Relaxed structures: P-4m2 AlInAs2(100) [zincblende (110)] on Fd-3m Lu2Ti2O7(110)

3 cells of AlInAs2(100) on 1 of Lu2Ti2O7(110), with [011] along [1-10]; the film is strained by −2.0% and −2.7% in the plane and +1.8% along its normal. The learned potential PET-MAD placed the film on the substrate, for up to three pairs of terminations. DFT then relaxed up to 6 Å on each side of the interface, with the rest of the substrate held and the rest of the film rigid, and the same atoms of each slab alone.

The strained slab of P-4m2 AlInAs2(100) [zincblende (110)] alone (18 Al, 36 As and 18 In atoms), relaxed in r2SCAN+rVV10:
72
Lattice="7.0265 0 0 0 9.937 0 0 0 38.4" pbc="T T F"
As 5.64 2.568 7.334
As 3.298 5.88 7.334
As 0.956 9.193 7.335
Al 0.671 1.539 8.12
Al 5.356 4.851 8.12
Al 3.014 8.163 8.12
In 4.558 1.798 9.629
In 2.215 5.111 9.628
In 6.9 8.423 9.629
As 2.068 2.523 9.839
As 6.752 5.835 9.839
As 4.41 9.148 9.839
As 5.738 2.636 11.841
As 3.396 5.949 11.841
As 1.054 9.261 11.841
Al 0.994 1.765 11.917
Al 5.678 5.078 11.917
Al 3.336 8.39 11.917
In 4.523 1.781 13.994
As 2.044 2.509 13.992
In 2.181 5.093 13.994
As 6.729 5.821 13.992
In 6.865 8.405 13.994
As 4.386 9.133 13.992
Al 1.006 1.78 16.1
As 5.768 2.663 16.102
Al 5.691 5.092 16.1
As 3.426 5.976 16.102
Al 3.349 8.404 16.1
As 1.084 9.288 16.102
In 4.523 1.781 18.21
As 2.044 2.509 18.208
In 2.181 5.093 18.21
As 6.729 5.821 18.208
In 6.865 8.405 18.21
As 4.386 9.133 18.208
Al 1.006 1.78 20.316
As 5.768 2.663 20.318
Al 5.691 5.092 20.316
As 3.426 5.976 20.318
Al 3.349 8.404 20.316
As 1.084 9.288 20.318
In 4.523 1.781 22.427
As 2.044 2.509 22.425
In 2.181 5.093 22.427
As 6.729 5.821 22.425
In 6.865 8.405 22.427
As 4.386 9.133 22.425
Al 1.006 1.78 24.533
As 5.768 2.663 24.534
Al 5.691 5.092 24.533
As 3.426 5.976 24.534
Al 3.349 8.404 24.533
As 1.084 9.288 24.534
In 4.508 1.77 26.612
In 2.166 5.082 26.612
In 6.851 8.395 26.612
As 2.021 2.494 26.656
As 6.706 5.807 26.656
As 4.363 9.119 26.656
As 5.765 2.655 28.731
As 3.423 5.967 28.731
As 1.081 9.28 28.731
Al 1.01 1.777 28.817
Al 5.695 5.089 28.817
Al 3.353 8.402 28.817
In 4.161 1.521 30.387
In 1.819 4.833 30.387
In 6.503 8.146 30.387
As 1.845 2.367 31.054
As 6.529 5.679 31.054
As 4.187 8.991 31.054

The interface (18 Al, 36 As, 18 In, 24 Lu, 84 O and 24 Ti atoms), relaxed in r2SCAN+rVV10:
204
Lattice="7.0265 0 0 0 9.937 0 0 0 60.48" pbc="T T F"
O 1.916 7.409 6.719
O 5.103 7.409 6.715
Ti 3.511 8.386 7.012
Lu 7.025 8.839 7.048
O 2.132 9.895 7.188
O 4.899 9.895 7.191
O 0.001 0.979 8.153
O 3.514 1.992 8.524
O 7.024 4.833 8.535
Ti 1.836 1.094 8.633
Ti 5.19 1.095 8.631
O 3.51 5.107 8.653
Lu 1.76 6.287 8.692
Lu 5.262 6.286 8.692
O 3.513 7.898 8.736
O 7.024 7.701 8.755
O 1.466 2.564 9.961
O 5.559 2.562 9.966
Lu 3.515 3.628 10.119
Ti 0 3.838 10.093
O 1.921 9.927 10.081
O 5.104 9.928 10.081
Ti 3.514 8.68 10.561
O 1.419 5.017 10.726
O 5.603 5.015 10.723
Lu 0.001 8.559 10.666
O 2.077 7.5 10.795
O 4.949 7.501 10.798
O 3.513 2.57 12.11
O 3.51 9.61 12.148
O 7.024 0.06 12.234
Lu 1.696 1.398 12.166
Lu 5.332 1.404 12.162
O 0 2.934 12.156
O 3.515 5.457 12.238
Ti 1.768 6.138 12.209
Ti 5.266 6.137 12.209
O 0.001 7.045 12.23
O 1.467 4.968 13.667
O 5.559 4.968 13.667
O 2.046 7.453 13.667
O 4.981 7.453 13.667
Ti 0 3.726 13.956
Lu 3.513 3.726 13.956
Lu 0 8.695 13.956
Ti 3.513 8.695 13.956
O 2.046 0 14.245
O 4.981 0 14.245
O 1.467 2.484 14.245
O 5.559 2.484 14.245
O 0 0.409 15.713
Ti 1.757 1.242 15.713
Ti 5.27 1.242 15.713
O 3.513 2.075 15.713
O 0 4.559 15.713
O 3.513 4.968 15.713
Lu 1.757 6.211 15.713
Lu 5.27 6.211 15.713
O 0 7.453 15.713
O 3.513 7.862 15.713
O 2.046 0 17.18
O 4.981 0 17.18
O 1.467 2.484 17.18
O 5.559 2.484 17.18
Ti 0 3.726 17.47
Lu 3.513 3.726 17.47
Lu 0 8.695 17.47
Ti 3.513 8.695 17.47
O 1.467 4.968 17.759
O 5.559 4.968 17.759
O 2.046 7.453 17.759
O 4.981 7.453 17.759
O 0 0 19.226
Lu 1.757 1.242 19.226
Lu 5.27 1.242 19.226
O 3.513 2.484 19.226
O 0 2.893 19.226
O 3.513 5.378 19.226
Ti 1.757 6.211 19.226
Ti 5.27 6.211 19.226
O 0 7.044 19.226
O 3.513 9.528 19.226
O 1.467 4.968 20.693
O 5.559 4.968 20.693
O 2.046 7.453 20.693
O 4.981 7.453 20.693
Ti 0 3.726 20.983
Lu 3.513 3.726 20.983
Lu 0 8.695 20.983
Ti 3.513 8.695 20.983
O 2.046 0 21.272
O 4.981 0 21.272
O 1.467 2.484 21.272
O 5.559 2.484 21.272
Lu 1.76 6.298 22.599
O 0.009 0.466 22.696
Ti 1.754 1.191 22.717
Ti 5.284 1.175 22.731
O 3.523 2.089 22.7
O 3.473 5.019 22.692
O 0.101 4.631 22.774
Lu 5.136 6.418 22.823
O 7.019 7.516 22.798
O 3.453 7.87 22.767
O 5.604 2.545 24.1
O 2.132 0.05 24.175
O 4.962 0.058 24.228
O 1.484 2.548 24.159
Lu 3.571 3.592 24.289
Ti 0.007 3.724 24.389
O 5.381 5.006 24.686
Lu 7.009 8.592 24.779
Ti 3.516 8.845 24.84
O 4.969 7.539 24.867
O 1.556 4.953 24.996
O 2.009 7.586 25.089
Lu 1.788 1.37 26.135
O 6.968 2.905 26.133
O 0.06 0.174 26.156
Lu 5.325 1.318 26.229
O 3.63 2.763 26.212
Ti 5.276 6.048 26.214
Ti 1.634 6.178 26.316
O 6.934 6.961 26.394
O 3.532 9.842 26.383
O 3.47 5.967 26.809
O 5.606 4.706 27.368
O 1.644 2.577 27.942
Ti 0.031 3.433 27.877
Lu 3.376 3.991 27.967
O 1.36 5.108 28.031
O 5.825 2.124 28.303
As 0.544 8.433 29.879
In 0.654 5.879 30.109
As 3.07 1.683 30.194
As 5.248 4.898 30.196
In 5.494 2.303 30.503
In 2.915 9.104 30.562
As 2.058 4.815 32.139
Al 6.817 8.885 32.203
Al 2.158 2.369 32.311
Al 4.38 5.583 32.343
As 4.515 8.031 32.276
As 6.962 1.378 32.366
As 3.126 1.609 34.432
In 5.609 2.309 34.396
As 5.445 4.892 34.432
In 0.914 5.625 34.36
As 0.758 8.208 34.385
In 3.247 8.954 34.394
As 6.827 1.454 36.512
Al 2.065 2.338 36.51
As 2.143 4.767 36.512
Al 4.407 5.65 36.51
As 4.485 8.079 36.512
Al 6.75 8.963 36.51
As 3.103 1.609 38.619
In 5.582 2.337 38.621
As 5.445 4.921 38.619
In 0.898 5.649 38.621
As 0.761 8.234 38.619
In 3.24 8.961 38.621
As 6.827 1.454 40.728
Al 2.065 2.338 40.727
As 2.143 4.767 40.728
Al 4.407 5.65 40.727
As 4.485 8.079 40.728
Al 6.75 8.963 40.727
As 3.103 1.609 42.835
In 5.582 2.337 42.837
As 5.445 4.921 42.835
In 0.898 5.649 42.837
As 0.761 8.234 42.835
In 3.24 8.961 42.837
As 6.827 1.454 44.945
Al 2.065 2.338 44.943
As 2.143 4.767 44.945
Al 4.407 5.65 44.943
As 4.485 8.079 44.945
Al 6.75 8.963 44.943
As 3.103 1.609 47.051
In 5.582 2.337 47.053
As 5.445 4.921 47.051
In 0.898 5.649 47.053
As 0.761 8.234 47.051
In 3.24 8.961 47.053
Al 2.05 2.354 49.125
Al 4.393 5.666 49.125
Al 6.735 8.979 49.125
As 6.802 1.479 49.196
As 2.117 4.792 49.196
As 4.46 8.104 49.196
As 3.125 1.598 51.198
As 5.467 4.91 51.198
As 0.782 8.223 51.198
In 5.614 2.321 51.409
In 0.93 5.633 51.409
In 3.272 8.945 51.409
Al 1.732 2.58 52.915
Al 4.074 5.892 52.915
Al 6.417 9.204 52.915
As 6.705 1.548 53.698
As 2.021 4.86 53.698
As 4.363 8.173 53.698

The strained slab of P-4m2 AlInAs2(100) [zincblende (110)] alone (18 Al, 36 As and 18 In atoms), relaxed in r2SCAN+rVV10:
72
Lattice="7.0265 0 0 0 9.937 0 0 0 38.4" pbc="T T F"
As 2.842 1.802 7.346
As 5.185 5.115 7.346
As 0.5 8.427 7.346
In 5.159 2.648 8.014
In 0.474 5.96 8.014
In 2.817 9.272 8.014
Al 2.008 2.392 9.583
Al 4.35 5.704 9.583
Al 6.692 9.017 9.583
As 6.763 1.514 9.671
As 2.078 4.826 9.671
As 4.421 8.139 9.671
As 3.019 1.675 11.744
As 5.362 4.987 11.744
As 0.677 8.299 11.744
In 5.506 2.399 11.79
In 0.822 5.711 11.79
In 3.164 9.023 11.79
As 6.766 1.506 13.868
Al 2.004 2.389 13.867
As 2.082 4.818 13.868
Al 4.346 5.702 13.867
As 4.424 8.13 13.868
Al 6.689 9.014 13.867
As 3.042 1.66 15.975
In 5.521 2.388 15.977
As 5.384 4.973 15.975
In 0.837 5.701 15.977
As 0.7 8.285 15.975
In 3.179 9.013 15.977
As 6.766 1.506 18.084
Al 2.004 2.389 18.083
As 2.082 4.818 18.084
Al 4.346 5.702 18.083
As 4.424 8.13 18.084
Al 6.689 9.014 18.083
As 3.042 1.66 20.191
In 5.521 2.388 20.193
As 5.384 4.973 20.191
In 0.837 5.701 20.193
As 0.7 8.285 20.191
In 3.179 9.013 20.193
As 6.766 1.506 22.301
Al 2.004 2.389 22.299
As 2.082 4.818 22.301
Al 4.346 5.702 22.299
As 4.424 8.13 22.301
Al 6.689 9.014 22.299
As 3.042 1.66 24.407
In 5.521 2.388 24.409
As 5.384 4.973 24.407
In 0.837 5.701 24.409
As 0.7 8.285 24.407
In 3.179 9.013 24.409
Al 1.99 2.405 26.481
Al 4.332 5.718 26.481
Al 6.674 9.03 26.481
As 6.741 1.531 26.552
As 2.057 4.843 26.552
As 4.399 8.155 26.552
As 3.064 1.649 28.554
As 5.406 4.962 28.554
As 0.722 8.274 28.554
In 5.554 2.372 28.765
In 0.869 5.685 28.765
In 3.211 8.997 28.765
Al 1.671 2.631 30.271
Al 4.013 5.944 30.271
Al 6.356 9.256 30.271
As 6.644 1.599 31.054
As 1.96 4.912 31.054
As 4.302 8.224 31.054
